Relaxed surfaces of LaPS (Pnma)

Miller indices refer to the conventional cell with roughly a = 5.7 Å, b = 5.6 Å, c = 17.3 Å. A slab's termination, or an adsorbate's site, needn't be the most stable one. Unless it was free, the lattice is the bulk crystal's, which may come from another functional.

A (101) slab (16 La, 16 P and 16 S atoms), relaxed in r2SCAN+rVV10:
48
Lattice="5.6151 0 0 0 18.1779 0 0 0 25.1829" pbc="T T F"
S 1.404 4.356 7.97
S 4.211 13.471 8.074
La 4.211 4.955 8.152
La 1.404 14.101 8.291
S 4.211 2.212 8.768
La 1.404 1.527 8.926
P 3.095 7.879 8.867
P 5.328 7.879 8.867
S 1.404 11.374 8.942
P 3.082 16.872 8.879
P 5.34 16.872 8.879
La 4.211 10.699 9.078
La 1.404 5.745 10.635
La 4.211 14.897 10.823
S 4.211 5.065 10.921
P 0.272 8.488 10.925
P 2.535 8.488 10.925
P 0.276 17.669 10.874
P 2.531 17.669 10.874
S 1.404 14.231 11.064
S 1.404 2.901 11.47
S 4.211 12.043 11.606
La 4.211 2.16 11.718
La 1.404 11.323 11.881
La 4.211 6.855 13.301
La 1.404 16.018 13.465
S 1.404 6.135 13.576
S 4.211 15.277 13.713
S 4.211 3.947 14.119
P 3.084 0.509 14.309
P 5.339 0.509 14.309
P 3.08 9.69 14.258
P 5.343 9.69 14.258
S 1.404 13.113 14.261
La 1.404 3.281 14.36
La 4.211 12.433 14.548
La 1.404 7.479 16.105
S 4.211 6.804 16.241
P 0.275 1.306 16.304
P 2.533 1.306 16.304
P 0.287 10.299 16.316
P 2.52 10.299 16.316
La 4.211 16.651 16.256
S 1.404 15.966 16.414
La 4.211 4.077 16.892
La 1.404 13.223 17.031
S 1.404 4.707 17.109
S 4.211 13.822 17.213

A (001) slab (8 La, 8 P and 8 S atoms), relaxed in r2SCAN+rVV10:
24
Lattice="5.6151 0 0 0 5.7105 0 0 0 30.7939" pbc="T T F"
S 1.404 0.072 7.799
S 4.211 2.919 7.883
La 4.211 0.077 8.479
La 1.404 2.937 8.776
P 3.081 4.643 11.024
P 5.341 4.643 11.024
P 0.271 1.09 11.14
P 2.536 1.09 11.14
La 4.211 2.765 13.45
La 1.404 5.612 13.665
S 1.404 2.784 14.191
S 4.211 5.629 14.345
S 4.211 2.774 16.449
S 1.404 5.639 16.603
La 1.404 2.757 17.129
La 4.211 5.621 17.344
P 0.271 3.945 19.654
P 2.536 3.945 19.654
P 3.081 1.788 19.77
P 5.341 1.788 19.77
La 1.404 0.082 22.018
La 4.211 2.932 22.315
S 4.211 0.064 22.911
S 1.404 2.928 22.995

A (011) slab (16 La, 16 P and 16 S atoms), relaxed in r2SCAN+rVV10 with the first 24 atoms held:
48
Lattice="5.7105 0 0 0 18.1482 0 0 0 24.7877" pbc="T T F"
La 2.96 4.627 10.556
La 5.606 13.701 10.556
S 0.079 5.127 10.719
S 2.777 14.201 10.719
P 1.775 1.871 10.847
P 1.08 10.945 10.847
P 3.935 1.604 11.337
P 4.63 10.678 11.337
S 2.934 7.421 11.465
S 5.632 16.496 11.465
La 0.104 7.922 11.628
La 2.751 16.996 11.628
La 0.099 3.554 13.16
La 2.757 12.628 13.16
S 2.944 4.405 13.437
S 5.621 13.48 13.437
P 3.935 0.905 13.485
P 4.63 9.979 13.485
P 1.775 0.833 14.039
P 1.08 9.907 14.039
S 0.089 6.406 14.087
S 2.766 15.48 14.087
La 2.954 7.257 14.364
La 5.612 16.331 14.364
La 0.046 5.406 7.981
S 2.913 6.144 7.972
La 2.81 14.48 7.981
S 5.653 15.218 7.972
P 4.116 2.594 8.398
P 4.45 11.668 8.398
P 2.006 2.537 8.719
S 0.076 8.122 8.732
P 0.85 11.611 8.719
S 2.779 17.196 8.732
La 2.975 8.967 9.022
La 5.591 18.041 9.022
La 3.01 2.855 15.905
La 5.555 11.929 15.905
P 1.059 8.98 16.035
P 1.796 18.054 16.035
S 0.126 3.381 16.112
S 2.73 12.455 16.112
S 2.972 5.659 16.894
La 0.127 6.119 16.864
P 4.849 9.008 16.853
S 5.593 14.733 16.894
La 2.728 15.193 16.864
P 3.717 18.082 16.853

A (032) slab (48 La, 48 P and 48 S atoms), relaxed in r2SCAN+rVV10 with the first 60 atoms held:
144
Lattice="5.7105 0 0 0 52.9771 0 0 0 28.3095" pbc="T T F"
P 4.63 8.441 12.07
S 2.766 13.975 12.114
P 1.775 35.03 12.091
S 2.934 40.614 12.147
La 5.612 14.85 12.304
La 0.104 41.128 12.258
La 0.099 2.016 12.393
La 5.606 28.715 12.438
S 2.777 29.229 12.55
S 2.944 2.891 12.583
P 1.08 8.425 12.627
P 3.935 34.813 12.605
S 0.089 4.947 13.029
P 1.08 26.002 13.006
P 3.935 52.39 12.984
S 5.632 31.586 13.061
La 2.954 5.822 13.218
La 2.751 32.1 13.173
La 2.757 45.965 13.307
La 2.96 19.687 13.353
S 0.079 20.201 13.465
P 4.63 25.785 13.52
S 5.621 46.84 13.497
P 1.775 52.374 13.542
P 1.775 16.974 13.92
P 4.63 43.362 13.899
S 2.766 48.896 13.943
S 2.934 22.558 13.976
La 0.104 23.072 14.087
La 5.612 49.771 14.133
La 0.099 36.937 14.222
La 5.606 10.659 14.268
S 2.777 11.173 14.379
P 3.935 16.757 14.435
S 2.944 37.812 14.412
P 1.08 43.346 14.456
P 1.08 7.946 14.835
P 3.935 34.334 14.813
S 5.632 13.53 14.891
S 0.089 39.868 14.858
La 2.751 14.044 15.002
La 2.954 40.743 15.048
La 2.757 27.909 15.137
La 2.96 1.631 15.182
S 0.079 2.145 15.294
P 4.63 7.729 15.349
S 5.621 28.784 15.326
P 1.775 34.318 15.371
P 4.63 25.306 15.728
P 1.775 51.895 15.75
S 2.934 4.502 15.805
S 2.766 30.84 15.772
La 0.104 5.016 15.917
La 5.612 31.715 15.962
La 0.099 18.881 16.051
La 5.606 45.58 16.097
S 2.944 19.756 16.241
S 2.777 46.094 16.208
P 1.08 25.29 16.286
P 3.935 51.679 16.264
S 0.009 47.98 7.815
La 2.854 47.332 7.986
P 1.606 0.458 8.279
S 2.871 50.115 8.39
La 0.006 50.86 8.667
S 2.908 38.886 8.757
P 4.626 44.505 8.802
La 0.061 38.112 8.914
P 1.14 44.497 8.949
S 0.052 40.938 9.333
La 2.906 41.694 9.465
P 4.12 35.501 9.587
La 2.896 2.8 9.729
S 5.657 29.964 9.713
S 0.014 3.366 9.757
La 2.811 29.23 9.799
P 1.994 35.472 9.904
P 4.564 8.986 10.044
S 2.883 5.656 10.247
S 2.787 32.008 10.274
P 1.712 0.02 10.35
La 0.065 6.166 10.435
P 4.475 26.47 10.471
La 5.603 32.883 10.469
S 3.03 20.864 10.587
La 5.665 46.763 10.576
La 0.174 20.317 10.745
S 2.809 47.309 10.719
P 0.879 26.464 10.82
P 3.897 52.891 10.798
P 4.499 43.997 10.977
P 1.029 43.993 11.121
S 0.149 23.022 11.17
S 5.653 49.65 11.201
La 2.771 50.185 11.344
La 3.013 23.923 11.414
La 2.998 37.713 11.527
La 2.804 11.145 11.552
S 5.652 11.931 11.589
S 0.119 38.268 11.678
P 1.898 17.398 11.767
P 4.096 17.333 12.121
P 4.47 42.895 16.187
P 0.94 42.789 16.601
S 0.093 21.797 16.696
S 5.65 48.419 16.788
La 2.766 48.917 16.795
La 2.968 22.73 16.909
La 2.814 9.768 16.97
La 3.01 36.512 17.02
S 5.687 10.651 17.194
P 1.841 16.214 17.183
S 0.137 37.125 17.196
P 4.07 16.174 17.364
P 4.696 7.247 17.546
P 1.786 33.618 17.46
S 2.826 12.713 17.599
La 0.115 39.88 17.576
La 0.01 0.906 17.846
La 5.683 13.542 17.809
S 2.982 39.474 17.761
La 5.555 27.502 17.937
P 1.168 7.172 18.007
S 2.848 1.634 18.141
S 2.73 28.048 18.091
P 3.722 33.728 18.253
P 4.005 51.302 18.328
P 1.044 24.611 18.376
S 5.703 3.726 18.577
La 2.869 4.505 18.637
S 5.597 30.391 18.641
La 2.733 30.85 18.561
La 2.917 18.559 18.887
S 0.065 19.073 19.006
P 4.791 24.682 19.112
P 1.679 15.698 19.338
P 3.889 15.636 19.537
La 0.1 21.863 19.486
S 2.937 21.413 19.592
La 0.007 9.4 19.738
S 2.881 9.981 19.93
P 1.243 6.69 20.074
La 2.851 12.753 20.342
S 0.009 12.271 20.526

A (123) slab (40 La, 40 P and 40 S atoms), relaxed in r2SCAN+rVV10 with the first 49 atoms held:
120
Lattice="12.7266 0 0 -2.6472 18.8404 0 0 0 28.4624" pbc="T T F"
P 5.973 6.65 11.944
P -1.714 15.976 11.985
S 7.147 0.951 12.435
P -0.148 6.848 12.395
P 4.891 16.174 12.436
La 10.962 4.004 12.466
S 5.664 10.403 12.507
La 9.451 13.461 12.55
La 0.798 0.325 12.702
S 4.585 3.384 12.745
La -0.713 9.782 12.786
S 3.102 12.835 12.817
P 2.711 16.453 12.817
P 10.398 6.939 12.858
P 4.276 7.136 13.309
P 9.316 16.65 13.268
La 2.032 4.707 13.536
La 0.531 14.162 13.616
S 10.939 1.317 13.655
S 9.474 10.765 13.719
S 8.377 4.032 13.841
La 4.594 0.635 13.944
S 6.912 13.48 13.905
La 3.093 10.09 14.024
P 0.848 7.661 14.252
P 5.888 16.987 14.293
S 2.023 1.962 14.743
P 7.454 7.859 14.702
P -0.233 17.185 14.744
La 5.838 5.015 14.774
S 0.539 11.414 14.815
La 4.327 14.472 14.858
La 8.4 1.336 15.01
S -0.539 4.394 15.053
La 6.889 10.793 15.094
S 10.704 13.846 15.125
P -2.414 17.464 15.125
P 5.273 7.949 15.166
P -0.848 8.147 15.617
P 4.191 17.661 15.575
La 9.634 5.718 15.844
La 8.133 15.173 15.924
S 5.814 2.328 15.963
S 4.35 11.776 16.027
S 3.252 5.043 16.149
S 1.788 14.491 16.213
La 12.196 1.646 16.252
La 10.695 11.101 16.332
P 8.45 8.672 16.559
P 2.319 14.785 7.887
S 1.909 1.299 8.195
S 0.393 10.851 8.208
P 0.317 14.842 8.413
La 12.269 2.508 9.097
P 1.152 5.391 9.134
La 10.782 12.014 9.182
S 5.86 1.948 9.253
S 4.436 11.365 9.314
La 0.4 8.272 9.427
La -0.815 17.518 9.41
P 11.603 5.677 9.461
P 3.369 15.18 9.747
La 3.351 2.97 10.035
P 4.798 5.936 10.105
La 1.935 12.396 10.072
S 10.689 9.401 10.219
P 9.843 15.212 10.21
S 9.514 18.733 10.166
S 9.687 2.314 10.392
La 4.345 8.862 10.549
S 8.222 11.741 10.456
La 3.229 18.252 10.454
P 2.594 6.11 10.727
P 7.794 15.517 10.783
P 9.765 6.093 10.904
P 1.62 15.689 10.959
La 7.174 3.547 11.161
La 5.729 13.088 11.202
S 3.329 0.308 11.305
S 1.847 9.781 11.396
S 0.8 2.979 11.554
S -0.645 12.477 11.564
La 8.298 9.099 11.74
La 7.156 18.396 11.71
P 0.781 18.029 16.593
P 2.323 8.808 16.98
P 7.231 18.104 17.012
S 9.609 3.003 17.095
La 0.669 6.018 17.054
S 8.09 12.462 17.142
La -0.896 15.563 17.164
La 3.183 2.386 17.403
S 7.118 5.577 17.355
P 0.139 8.941 17.433
La 1.734 11.825 17.54
S 5.609 14.94 17.453
P 5.097 18.437 17.484
P 6.655 9.044 17.807
La 4.534 6.803 17.998
La 3.048 16.076 18.04
P -0.768 18.536 17.992
S 0.647 3.363 18.33
S -0.836 12.842 18.381
S 10.93 6.078 18.485
P 10.855 0.364 18.645
La 7.021 3.091 18.606
S 9.364 15.554 18.603
La 5.465 12.307 18.713
P 3.337 9.446 18.773
S 4.541 4.083 19.271
La 8.537 7.105 19.348
P 9.648 9.892 19.33
S 3.033 13.652 19.39
La 6.934 16.371 19.513
La 10.844 3.445 19.57
P 7.53 9.998 19.6
La 9.311 12.814 19.617
P 9.67 0.587 20.311
S 8.465 4.503 20.567
S 6.917 13.85 20.673

A (123) slab (40 La, 40 P and 40 S atoms), relaxed in r2SCAN+rVV10 with the first 49 atoms held:
120
Lattice="12.7266 0 0 -2.6472 18.8404 0 0 0 28.4624" pbc="T T F"
P 5.973 6.65 11.944
P -1.714 15.976 11.985
S 7.147 0.951 12.435
P -0.148 6.848 12.395
P 4.891 16.174 12.436
La 10.962 4.004 12.466
S 5.664 10.403 12.507
La 9.451 13.461 12.55
La 0.798 0.325 12.702
S 4.585 3.384 12.745
La -0.713 9.782 12.786
S 3.102 12.835 12.817
P 2.711 16.453 12.817
P 10.398 6.939 12.858
P 4.276 7.136 13.309
P 9.316 16.65 13.268
La 2.032 4.707 13.536
La 0.531 14.162 13.616
S 10.939 1.317 13.655
S 9.474 10.765 13.719
S 8.377 4.032 13.841
La 4.594 0.635 13.944
S 6.912 13.48 13.905
La 3.093 10.09 14.024
P 0.848 7.661 14.252
P 5.888 16.987 14.293
S 2.023 1.962 14.743
P 7.454 7.859 14.702
P -0.233 17.185 14.744
La 5.838 5.015 14.774
S 0.539 11.414 14.815
La 4.327 14.472 14.858
La 8.4 1.336 15.01
S -0.539 4.394 15.053
La 6.889 10.793 15.094
S 10.704 13.846 15.125
P -2.414 17.464 15.125
P 5.273 7.949 15.166
P -0.848 8.147 15.617
P 4.191 17.661 15.575
La 9.634 5.718 15.844
La 8.133 15.173 15.924
S 5.814 2.328 15.963
S 4.35 11.776 16.027
S 3.252 5.043 16.149
S 1.788 14.491 16.213
La 12.196 1.646 16.252
La 10.695 11.101 16.332
P 8.45 8.672 16.559
P 2.198 14.705 7.885
S 1.916 1.269 8.2
S 0.393 10.832 8.217
P 0.2 14.74 8.453
La 12.244 2.413 9.123
P 1.119 5.502 9.076
S 5.852 1.944 9.247
La 10.805 12.117 9.164
S 4.436 11.356 9.325
La -0.796 17.493 9.424
La 0.309 8.315 9.461
P 11.661 5.298 9.709
P 3.314 15.192 9.682
La 3.339 2.958 10.036
P 4.782 5.933 10.105
La 1.936 12.38 10.085
S 10.659 9.487 10.219
P 9.836 15.209 10.214
S 9.511 18.674 10.177
S 9.658 2.282 10.405
S 8.225 11.773 10.444
La 3.238 18.256 10.457
La 4.337 8.846 10.553
P 2.584 6.045 10.753
P 9.879 6.245 10.805
P 7.789 15.514 10.788
P 1.627 15.7 10.972
La 7.146 3.525 11.162
La 5.733 13.094 11.201
S 3.336 0.301 11.309
S 1.837 9.759 11.383
S 0.818 2.953 11.553
S -0.642 12.475 11.578
La 8.276 9.138 11.737
La 7.149 18.388 11.726
P 0.792 18.013 16.585
P 2.322 8.783 16.997
P 7.231 18.127 16.984
S 9.609 3.018 17.052
La 0.662 6.003 17.064
S 8.089 12.465 17.142
La -0.899 15.556 17.163
La 3.192 2.403 17.412
S 7.125 5.555 17.362
P 0.137 8.941 17.436
La 1.735 11.828 17.541
S 5.605 14.961 17.45
P 5.105 18.457 17.481
P 6.658 9.026 17.811
La 4.549 6.768 18.01
La 3.055 16.096 18.036
P -0.752 18.557 17.961
S 0.643 3.358 18.328
S -0.836 12.835 18.377
S 10.924 6.045 18.471
La 7.073 3.028 18.636
S 9.375 15.561 18.581
P 10.84 0.3 18.712
La 5.46 12.364 18.726
P 3.347 9.44 18.768
S 4.567 4.069 19.273
La 8.556 7.076 19.349
P 9.625 9.915 19.352
S 3.017 13.66 19.388
La 6.941 16.47 19.489
La 10.806 3.371 19.567
P 7.514 10.012 19.582
La 9.306 12.864 19.617
P 9.329 0.747 20.106
S 8.462 4.541 20.578
S 6.923 13.899 20.657

A (023) slab (40 La, 40 P and 40 S atoms), relaxed in r2SCAN+rVV10 with the first 50 atoms held:
120
Lattice="5.7105 0 0 0 38.4067 0 0 0 29.9642" pbc="T T F"
P 1.775 19.129 12.097
P 4.63 28.264 12.82
P 1.08 9.152 12.865
S 0.089 24.642 12.92
La 2.757 30.932 12.866
S 2.934 5.577 12.988
La 5.606 11.922 12.96
La 0.104 6.05 13.218
S 2.777 12.395 13.191
P 4.63 8.82 13.313
La 2.954 25.446 13.313
S 5.621 31.737 13.259
P 1.08 28.115 13.358
La 0.099 1.512 14.128
P 1.775 18.138 14.127
P 3.935 37.249 14.082
S 5.632 14.563 14.249
La 2.96 20.908 14.222
S 2.766 33.628 14.182
S 2.944 2.316 14.52
La 2.751 15.036 14.48
S 0.079 21.381 14.453
P 3.935 17.806 14.575
La 5.612 34.432 14.574
P 1.775 37.101 14.62
P 4.63 7.829 15.344
S 0.089 4.207 15.443
La 2.757 10.498 15.389
P 1.08 27.124 15.389
S 2.934 23.549 15.511
La 5.606 29.894 15.484
La 0.104 24.022 15.741
S 2.777 30.367 15.714
La 2.954 5.011 15.836
S 5.621 11.302 15.782
P 4.63 26.792 15.836
P 1.08 7.68 15.881
P 3.935 16.815 16.605
La 2.96 0.474 16.745
S 2.766 13.193 16.705
La 0.099 19.484 16.651
P 1.775 36.11 16.65
S 5.632 32.535 16.772
S 0.079 0.946 16.976
S 2.944 20.288 17.043
La 2.751 33.008 17.003
La 5.612 13.997 17.097
P 1.775 16.666 17.143
P 3.935 35.778 17.098
P 4.63 25.801 17.867
S 5.616 33.878 7.916
La 2.763 33.993 7.984
S 2.772 36.353 9.101
P 4.067 1.316 9.274
La 0.067 4.059 9.281
S 2.934 4.83 9.339
P 1.934 1.188 9.639
La 5.605 37.215 9.659
S 0.095 6.656 10.385
P 1.02 29.586 10.376
P 4.459 10.211 10.509
La 2.803 13.074 10.521
S 3.008 26.041 10.485
La 5.627 32.312 10.456
S 2.782 32.823 10.462
S 5.637 13.794 10.624
La 0.213 26.657 10.748
La 2.994 7.44 10.779
P 0.845 10.11 10.855
P 4.687 29.401 10.936
S 2.753 15.647 11.643
S 5.634 35.02 11.633
P 1.79 0.214 11.687
La 3.001 2.967 11.696
P 3.913 19.192 11.719
La 5.702 21.898 11.765
S 0.118 3.422 11.966
La 5.55 16.463 12.047
S 2.887 22.666 11.951
La 2.753 35.532 11.963
P 3.951 38.288 12.055
P 1.122 6.688 17.897
La 2.751 28.426 17.917
S 2.939 3.106 18.026
La 5.606 9.462 18.026
S 0.117 22.147 17.964
La 0.105 3.605 18.184
P 4.7 6.332 18.253
S 2.778 9.956 18.281
P 1.081 25.711 18.289
S 5.604 29.218 18.345
La 3 22.987 18.366
P 1.819 15.48 18.989
P 3.935 34.769 19.119
S 2.735 31.11 19.209
La 0.13 37.364 19.203
La 3.015 18.429 19.271
S 5.622 12.089 19.394
La 2.75 12.533 19.423
P 1.753 34.667 19.518
S 0.132 18.906 19.561
La 5.568 31.944 19.637
S 2.983 38.338 19.724
P 3.752 15.399 19.771
P 1.088 24.535 20.161
P 4.521 5.457 20.322
La 5.563 27.409 20.556
La 3.006 2.748 20.735
S 2.986 21.066 20.657
La 0.146 21.518 20.67
S 2.736 27.874 20.828
S 0.125 2.184 20.86
P 4.847 24.37 20.903
P 0.561 4.403 21.033
P 1.748 33.53 21.447
La 3.031 36.202 21.741
S 5.598 30.019 21.935
La 2.729 30.513 21.921
P 3.783 33.308 22.032
S 0.132 36.953 21.962

A (031) slab (48 La, 48 P and 48 S atoms), relaxed in r2SCAN+rVV10 with the first 56 atoms held:
144
Lattice="5.7105 0 0 0 52.0767 0 0 0 26.4196" pbc="T T F"
La 2.954 6.074 11.099
La 5.612 32.112 11.099
P 3.935 17.077 11.156
P 4.63 43.115 11.156
P 4.63 25.714 11.542
P 3.935 51.753 11.542
La 5.606 10.994 11.633
La 2.96 37.033 11.633
S 2.777 11.517 11.69
S 0.079 37.556 11.69
S 5.632 13.916 11.95
S 2.934 39.954 11.95
La 2.751 14.439 12.006
La 0.104 40.477 12.006
P 1.08 25.757 12.098
P 1.775 51.795 12.098
P 1.08 8.356 12.483
La 0.099 19.359 12.54
P 1.775 34.395 12.483
La 2.757 45.398 12.54
S 2.944 20.249 12.637
S 5.621 46.288 12.637
S 0.089 22.341 12.864
S 2.766 48.379 12.864
P 4.63 8.195 13.017
La 2.954 23.231 12.96
P 3.935 34.234 13.017
La 5.612 49.269 12.96
P 3.935 16.833 13.402
P 4.63 42.871 13.402
La 2.96 2.113 13.494
La 5.606 28.151 13.494
S 0.079 2.636 13.55
S 2.777 28.674 13.55
S 2.934 5.034 13.811
S 5.632 31.073 13.811
La 0.104 5.557 13.867
La 2.751 31.596 13.867
P 1.775 16.876 13.959
P 1.08 42.914 13.959
P 1.08 25.513 14.344
P 1.775 51.552 14.344
La 2.757 10.478 14.401
La 0.099 36.516 14.401
S 5.621 11.368 14.497
S 2.944 37.406 14.497
S 2.766 13.459 14.724
S 0.089 39.498 14.724
La 5.612 14.35 14.821
La 2.954 40.388 14.821
P 4.63 25.352 14.878
P 3.935 51.391 14.878
P 4.63 7.952 15.263
P 3.935 33.99 15.263
La 2.96 19.27 15.355
La 5.606 45.309 15.355
S 0.053 3.254 7.874
P 3.935 17.44 7.937
S 2.802 29.292 7.874
P 4.631 43.478 7.937
La 2.935 2.813 7.981
La 5.631 28.852 7.981
S 2.872 5.682 8.093
S 5.693 31.72 8.093
La 0.027 6.167 8.422
La 2.828 32.205 8.422
P 2.153 16.67 8.545
P 0.703 42.709 8.545
P 1.927 0.022 8.654
P 0.928 26.061 8.654
S 5.582 11.946 8.792
S 2.983 37.985 8.792
La 2.782 11.107 8.975
La 0.074 37.146 8.975
S 2.68 14.04 9.091
S 0.175 40.078 9.091
La 5.489 14.874 9.228
La 3.076 40.913 9.228
P 3.87 0.16 9.401
P 4.695 26.199 9.401
P 4.549 8.551 9.685
P 4.017 34.589 9.685
La 3.042 19.838 9.784
S 0.17 20.41 9.775
La 5.524 45.877 9.784
S 2.686 46.448 9.775
S 3.016 22.748 10.032
S 5.55 48.786 10.032
La 0.18 23.296 10.129
La 2.675 49.335 10.129
P 0.971 8.604 10.196
P 1.885 34.643 10.196
La 0.113 2.149 10.646
La 2.743 28.188 10.646
S 2.948 3.114 10.732
P 1.78 17.177 10.708
S 5.618 29.152 10.732
P 1.075 43.215 10.708
S 0.085 5.144 10.98
S 2.77 31.183 10.98
S 0.084 19.818 15.414
S 2.771 45.856 15.414
P 1.075 7.931 15.702
S 2.962 22.179 15.663
La 0.13 22.748 15.719
P 1.781 33.97 15.702
S 5.604 48.217 15.663
La 2.725 48.786 15.719
P 1.87 16.631 16.234
P 0.985 42.669 16.234
La 0.174 1.499 16.256
La 2.682 27.537 16.256
S 3.037 2.525 16.388
S 5.528 28.563 16.388
S 0.213 4.678 16.693
La 3.111 5.447 16.678
P 3.996 16.479 16.731
S 2.642 30.717 16.693
La 5.454 31.485 16.678
P 4.569 42.517 16.731
P 4.822 25.124 17.106
P 3.743 51.163 17.106
La 5.566 10.328 17.197
La 2.999 36.366 17.197
S 2.747 10.925 17.3
S 0.108 36.964 17.3
La 2.808 13.823 17.463
P 1.237 25.116 17.463
La 0.047 39.862 17.463
P 1.618 51.154 17.463
S 5.656 13.26 17.631
S 2.909 39.299 17.631
P 0.646 6.837 17.678
P 2.209 32.876 17.678
La 0.013 18.916 17.998
La 2.842 44.955 17.998
S 2.859 19.634 18.313
S 5.706 45.673 18.313
P 4.59 7.6 18.414
La 2.88 22.534 18.38
P 3.976 33.638 18.414
La 5.686 48.572 18.38
S 0.01 21.765 18.547
S 2.846 47.803 18.547

A (032) slab (48 La, 48 P and 48 S atoms), relaxed in r2SCAN+rVV10 with the first 60 atoms held:
144
Lattice="5.7105 0 0 0 52.9771 0 0 0 28.3095" pbc="T T F"
P 4.63 8.441 12.07
S 2.766 13.975 12.114
P 1.775 35.03 12.091
S 2.934 40.614 12.147
La 5.612 14.85 12.304
La 0.104 41.128 12.258
La 0.099 2.016 12.393
La 5.606 28.715 12.438
S 2.777 29.229 12.55
S 2.944 2.891 12.583
P 1.08 8.425 12.627
P 3.935 34.813 12.605
S 0.089 4.947 13.029
P 1.08 26.002 13.006
P 3.935 52.39 12.984
S 5.632 31.586 13.061
La 2.954 5.822 13.218
La 2.751 32.1 13.173
La 2.757 45.965 13.307
La 2.96 19.687 13.353
S 0.079 20.201 13.465
P 4.63 25.785 13.52
S 5.621 46.84 13.497
P 1.775 52.374 13.542
P 1.775 16.974 13.92
P 4.63 43.362 13.899
S 2.766 48.896 13.943
S 2.934 22.558 13.976
La 0.104 23.072 14.087
La 5.612 49.771 14.133
La 0.099 36.937 14.222
La 5.606 10.659 14.268
S 2.777 11.173 14.379
P 3.935 16.757 14.435
S 2.944 37.812 14.412
P 1.08 43.346 14.456
P 1.08 7.946 14.835
P 3.935 34.334 14.813
S 5.632 13.53 14.891
S 0.089 39.868 14.858
La 2.751 14.044 15.002
La 2.954 40.743 15.048
La 2.757 27.909 15.137
La 2.96 1.631 15.182
S 0.079 2.145 15.294
P 4.63 7.729 15.349
S 5.621 28.784 15.326
P 1.775 34.318 15.371
P 4.63 25.306 15.728
P 1.775 51.895 15.75
S 2.934 4.502 15.805
S 2.766 30.84 15.772
La 0.104 5.016 15.917
La 5.612 31.715 15.962
La 0.099 18.881 16.051
La 5.606 45.58 16.097
S 2.944 19.756 16.241
S 2.777 46.094 16.208
P 1.08 25.29 16.286
P 3.935 51.679 16.264
S 5.682 48.02 7.912
La 2.812 47.258 8.011
S 2.834 50.139 8.353
P 4.432 44.558 8.674
La 5.679 50.796 8.749
S 2.929 38.992 8.803
La 0.072 38.256 8.896
P 0.845 44.519 8.993
S 0.079 41.035 9.355
P 1.178 9.095 9.494
P 4.125 35.505 9.586
La 2.967 41.909 9.556
S 0.061 3.39 9.7
S 5.652 29.963 9.715
La 2.909 2.824 9.816
La 2.809 29.232 9.798
P 2.014 35.49 9.909
P 1.715 0.123 10.276
S 2.979 5.674 10.282
P 5.1 9.739 10.264
S 2.78 32.01 10.271
La 0.169 6.244 10.431
P 4.453 26.475 10.499
La 5.593 32.878 10.475
S 2.917 20.935 10.628
La 5.568 46.756 10.627
La 0.05 20.201 10.713
S 2.733 47.346 10.741
P 3.849 52.912 10.747
P 0.852 26.45 10.821
S 0.078 22.981 11.19
P 1.045 44.038 11.179
S 5.604 49.648 11.227
La 2.723 50.263 11.349
P 4.121 17.447 11.413
La 2.974 23.846 11.391
La 2.647 11.077 11.487
La 2.998 37.748 11.524
S 5.55 11.861 11.571
P 2.007 17.426 11.731
S 0.119 38.262 11.657
P 4.603 43.83 11.658
P 1.046 42.602 16.523
P 3.908 16.305 16.647
S 0.103 21.786 16.711
S 5.572 48.407 16.77
La 2.681 48.965 16.819
La 2.763 9.699 16.949
La 2.984 22.697 16.908
La 3.014 36.515 17.023
P 1.756 16.308 17.099
S 5.626 10.722 17.17
S 0.13 37.056 17.181
P 1.799 33.596 17.45
P 4.862 42.737 17.364
P 4.732 7.216 17.594
S 2.75 12.708 17.613
S 2.979 39.407 17.724
La 0.134 39.851 17.653
La 5.577 13.683 17.808
La 0.2 0.879 17.9
La 5.553 27.488 17.938
S 3.009 1.705 18.119
P 1.148 7.208 18.122
S 2.728 28.031 18.093
P 3.722 33.703 18.257
P 1.055 24.568 18.364
P 3.524 51.982 18.442
S 0.11 3.749 18.64
La 2.918 4.589 18.55
S 5.593 30.377 18.638
La 2.728 30.832 18.563
La 3.005 18.46 18.841
P 1.723 51.165 18.92
S 0.125 18.992 19.017
P 1.78 15.563 19.204
P 4.837 24.657 19.161
La 0.137 21.791 19.494
La 5.679 9.477 19.615
S 2.979 21.345 19.569
S 2.833 9.901 19.984
P 3.723 15.609 19.978
La 2.758 12.761 20.365
S 5.642 12.311 20.455
